Relaxed structures from a DFT study of the Σ13 (320)[001] symmetric tilt grain boundary in bcc W

They can include metastable forms and reference structures, such as a clean host or a free molecule. Learned potentials proposed many of the starting structures, and made any amorphous part.

One form of the boundary (W62), relaxed in r2SCAN:
62
Lattice="3.169 0 0 0 11.4259 0 0 0 27.7457" pbc="T T T"
W 2.757 1.562 0.261
W 1.05 3.734 0.873
W 2.56 5.887 1.19
W 0.993 8.15 1.404
W 2.879 10.389 2.122
W 1.364 1.149 2.38
W 2.377 3.457 3.481
W 0.792 5.693 3.481
W 2.377 7.921 3.481
W 0.221 1.149 4.582
W 1.874 10.389 4.84
W 0.591 8.15 5.557
W 2.193 5.887 5.772
W 0.534 3.734 6.089
W 1.996 1.562 6.701
W 0.429 10.774 7.134
W 2.095 8.572 7.633
W 0.531 6.34 8.009
W 2.09 4.174 8.391
W 0.474 1.99 8.86
W 2.055 11.206 9.322
W 0.488 9.005 9.797
W 2.091 6.807 10.214
W 0.506 4.619 10.62
W 2.072 2.421 11.038
W 0.47 0.22 11.513
W 2.059 9.436 11.974
W 0.505 7.252 12.444
W 2.116 5.086 12.826
W 0.511 2.854 13.202
W 2.013 0.652 13.7
W 0.412 9.863 14.134
W 2.119 7.692 14.746
W 0.609 5.539 15.063
W 2.176 3.276 15.277
W 0.29 1.037 15.995
W 1.805 10.277 16.253
W 0.792 3.505 17.354
W 2.377 5.733 17.354
W 0.792 7.969 17.354
W 2.948 10.277 18.454
W 1.295 1.037 18.712
W 2.578 3.276 19.43
W 0.976 5.539 19.645
W 2.635 7.692 19.962
W 1.173 9.863 20.574
W 2.74 0.652 21.007
W 1.074 2.854 21.506
W 2.638 5.086 21.882
W 1.079 7.252 22.264
W 2.695 9.436 22.733
W 1.114 0.22 23.194
W 2.681 2.421 23.67
W 1.078 4.619 24.087
W 2.663 6.807 24.493
W 1.097 9.005 24.91
W 2.698 11.206 25.386
W 1.11 1.99 25.847
W 2.664 4.174 26.317
W 1.053 6.34 26.699
W 2.658 8.572 27.074
W 1.156 10.774 27.573

One form of the boundary (W60), relaxed in r2SCAN:
60
Lattice="3.169 0 0 0 11.4259 0 0 0 26.8658" pbc="T T T"
W 2.851 1.317 -0.002
W 1.293 3.504 0.47
W 2.892 5.713 0.865
W 1.293 7.922 1.259
W 2.851 10.109 1.732
W 1.262 0.885 2.192
W 2.88 3.07 2.678
W 1.326 5.245 3.06
W 2.892 7.48 3.427
W 1.223 9.678 3.926
W 2.79 0.464 4.353
W 1.329 2.635 4.977
W 2.988 4.791 5.295
W 1.385 7.055 5.504
W 2.67 9.296 6.217
W 1.012 0.053 6.48
W 0 2.361 7.581
W 1.584 4.599 7.581
W 0 6.83 7.581
W 2.157 0.053 8.683
W 0.499 9.296 8.945
W 1.784 7.055 9.659
W 0.181 4.791 9.868
W 1.84 2.635 10.185
W 0.379 0.464 10.809
W 1.946 9.678 11.236
W 0.277 7.48 11.735
W 1.843 5.245 12.102
W 0.289 3.07 12.485
W 1.907 0.885 12.97
W 0.318 10.109 13.431
W 1.876 7.922 13.903
W 0.277 5.713 14.298
W 1.876 3.504 14.692
W 0.318 1.317 15.164
W 1.907 10.541 15.625
W 0.289 8.356 16.111
W 1.843 6.181 16.493
W 0.277 3.946 16.86
W 1.946 1.748 17.359
W 0.379 10.962 17.786
W 1.84 8.791 18.41
W 0.181 6.635 18.727
W 1.784 4.371 18.937
W 0.499 2.13 19.65
W 2.157 11.373 19.913
W 0 4.596 21.014
W 1.584 6.827 21.014
W 0 9.065 21.014
W 1.012 11.373 22.115
W 2.67 2.13 22.378
W 1.385 4.371 23.091
W 2.988 6.635 23.301
W 1.329 8.791 23.618
W 2.79 10.962 24.242
W 1.223 1.748 24.669
W 2.892 3.946 25.168
W 1.326 6.181 25.535
W 2.88 8.356 25.917
W 1.262 10.541 26.403

One form of the boundary (W62), relaxed in r2SCAN:
62
Lattice="3.169 0 0 0 11.4259 0 0 0 27.8169" pbc="T T T"
W 0 1.238 0.068
W 1.584 3.448 0.525
W 0 5.619 0.897
W 1.584 7.796 1.259
W 0 10.013 1.668
W 1.584 0.82 2.218
W 0 3.013 2.757
W 1.584 5.146 3.172
W 0 7.333 3.455
W 1.584 9.603 3.773
W 0 0.404 4.349
W 1.584 2.558 5.076
W 0 4.714 5.504
W 1.584 6.955 5.643
W 0 9.226 5.809
W 1.584 0.158 6.519
W 0 6.833 7.839
W 1.584 9.148 7.803
W 1.584 4.569 7.89
W 0 2.271 8.263
W 1.584 0.179 9.109
W 0 9.344 9.816
W 1.584 7.079 10.037
W 0 4.883 10.243
W 1.584 2.765 10.64
W 0 0.579 11.266
W 1.584 9.765 11.865
W 0 7.516 12.228
W 1.584 5.335 12.553
W 0 3.185 12.935
W 1.584 0.995 13.423
W 0 10.187 13.976
W 1.584 7.978 14.433
W 0 5.807 14.806
W 1.584 3.63 15.168
W 0 1.413 15.577
W 1.584 10.606 16.126
W 0 8.413 16.665
W 1.584 6.28 17.081
W 0 4.093 17.363
W 1.584 1.823 17.682
W 0 11.022 18.257
W 1.584 8.868 18.984
W 0 6.712 19.413
W 1.584 4.471 19.552
W 0 2.2 19.718
W 1.584 11.268 20.428
W 1.584 2.278 21.711
W 0 4.593 21.748
W 1.584 6.857 21.798
W 0 9.155 22.172
W 1.584 11.247 23.018
W 0 2.081 23.724
W 1.584 4.347 23.945
W 0 6.543 24.151
W 1.584 8.66 24.548
W 0 10.847 25.174
W 1.584 1.661 25.774
W 0 3.91 26.137
W 1.584 6.091 26.461
W 0 8.241 26.844
W 1.584 10.431 27.331

One form of the boundary (W116), relaxed in r2SCAN:
116
Lattice="6.338 0 0 3.169 11.4259 0 0 0 26.0705" pbc="T T T"
W 3.169 0.871 0.055
W 6.338 0.879 0.069
W 1.585 3.023 0.507
W 4.753 3.023 0.507
W 3.169 5.23 0.829
W 6.338 5.234 0.82
W 4.753 7.513 1.142
W 7.922 7.513 1.142
W 3.169 9.73 1.731
W 6.338 9.735 1.69
W 1.592 0.464 2.373
W 4.746 0.464 2.373
W 3.169 2.582 2.815
W 6.338 2.596 2.799
W 1.584 4.813 2.997
W 4.754 4.813 2.997
W 3.169 7.103 3.186
W 6.338 7.083 3.177
W 4.828 9.374 3.878
W 7.848 9.374 3.878
W 3.169 11.416 4.724
W 1.584 2.336 5.185
W 4.753 2.336 5.185
W 3.169 4.612 5.184
W 6.338 4.612 5.185
W 4.753 6.93 5.185
W 7.922 6.93 5.185
W 6.338 11.416 5.645
W 4.679 9.374 6.491
W 7.997 9.374 6.491
W 3.169 7.083 7.192
W 6.338 7.103 7.183
W 1.585 4.813 7.372
W 4.753 4.813 7.372
W 3.169 2.596 7.57
W 6.338 2.582 7.554
W 1.577 0.464 7.996
W 4.761 0.464 7.996
W 6.338 9.73 8.638
W 3.169 9.735 8.679
W 4.754 7.513 9.227
W 7.922 7.513 9.227
W 3.169 5.234 9.549
W 6.338 5.23 9.54
W 1.584 3.023 9.862
W 4.754 3.023 9.862
W 3.169 0.879 10.3
W 6.338 0.871 10.314
W 4.757 10.145 10.849
W 7.919 10.145 10.849
W 3.169 7.961 11.341
W 6.338 7.955 11.342
W 4.754 5.713 11.702
W 7.922 5.713 11.702
W 3.169 3.465 12.063
W 6.338 3.471 12.062
W 1.581 1.281 12.555
W 4.757 1.281 12.555
W 3.169 10.547 13.104
W 6.338 10.555 13.09
W 4.754 8.403 13.542
W 7.922 8.403 13.542
W 3.169 6.192 13.855
W 6.338 6.196 13.864
W 1.584 3.913 14.178
W 4.754 3.913 14.178
W 3.169 1.691 14.725
W 6.338 1.696 14.766
W 4.761 10.962 15.409
W 7.915 10.962 15.409
W 3.169 8.83 15.834
W 6.338 8.843 15.85
W 4.753 6.613 16.032
W 7.923 6.613 16.032
W 3.169 4.343 16.212
W 6.338 4.323 16.221
W 1.659 2.052 16.914
W 4.679 2.052 16.914
W 6.338 0.01 17.76
W 1.584 4.496 18.22
W 4.753 4.496 18.22
W 3.169 6.814 18.22
W 6.338 6.814 18.219
W 4.753 9.09 18.22
W 7.922 9.09 18.22
W 3.169 0.01 18.68
W 1.51 2.052 19.526
W 4.828 2.052 19.526
W 3.169 4.323 20.218
W 6.338 4.343 20.227
W 4.754 6.613 20.407
W 7.922 6.613 20.407
W 3.169 8.843 20.59
W 6.338 8.83 20.605
W 4.746 10.962 21.031
W 7.93 10.962 21.031
W 3.169 1.696 21.673
W 6.338 1.691 21.715
W 1.585 3.913 22.262
W 4.753 3.913 22.262
W 3.169 6.196 22.575
W 6.338 6.192 22.585
W 4.753 8.403 22.897
W 7.923 8.403 22.897
W 6.338 10.547 23.336
W 3.169 10.555 23.35
W 1.588 1.281 23.884
W 4.75 1.281 23.884
W 3.169 3.471 24.377
W 6.338 3.465 24.376
W 1.585 5.713 24.737
W 4.753 5.713 24.737
W 3.169 7.955 25.098
W 6.338 7.961 25.099
W 4.75 10.145 25.591
W 7.926 10.145 25.591

The cleaved cell (W62), relaxed in r2SCAN with forces of up to 0.11 eV/Å left:
62
Lattice="3.169 0 0 0 11.4259 0 0 0 40.7457" pbc="T T F"
W 2.096 7.63 7.042
W 0.51 5.563 7.366
W 2.094 3.379 7.798
W 0.509 1.149 8.226
W 2.094 10.39 8.588
W 0.509 8.186 9.025
W 2.095 5.964 9.518
W 0.512 3.77 9.914
W 2.095 1.561 10.338
W 0.507 10.792 10.769
W 2.095 8.599 11.24
W 0.512 6.41 11.696
W 2.097 4.211 12.124
W 0.509 2.012 12.54
W 2.087 11.238 12.977
W 0.503 9.049 13.437
W 2.097 6.861 13.891
W 0.521 4.666 14.317
W 2.095 2.451 14.718
W 0.495 0.254 15.179
W 2.077 9.476 15.63
W 0.521 7.297 16.117
W 2.133 5.125 16.508
W 0.528 2.887 16.878
W 2.026 0.684 17.374
W 0.425 9.901 17.789
W 2.139 7.726 18.423
W 0.63 5.572 18.744
W 2.194 3.305 18.951
W 0.298 1.055 19.665
W 1.807 10.29 19.916
W 0.813 3.516 21.029
W 2.399 5.746 21.034
W 0.835 7.981 21.081
W 2.952 10.286 22.121
W 1.298 1.044 22.389
W 2.595 3.28 23.103
W 0.997 5.539 23.323
W 2.649 7.687 23.639
W 1.184 9.86 24.239
W 2.752 0.651 24.674
W 1.092 2.853 25.18
W 2.658 5.085 25.558
W 1.102 7.255 25.939
W 2.709 9.431 26.404
W 1.123 0.213 26.86
W 2.69 2.417 27.339
W 1.098 4.623 27.758
W 2.69 6.811 28.169
W 1.114 8.992 28.596
W 2.7 11.19 29.045
W 1.11 1.964 29.511
W 2.688 4.162 29.973
W 1.107 6.355 30.381
W 2.696 8.555 30.813
W 1.112 10.749 31.217
W 2.693 1.546 31.725
W 1.111 3.762 32.144
W 2.692 5.941 32.508
W 1.109 8.158 32.926
W 2.694 10.341 33.372
W 1.108 0.972 33.704
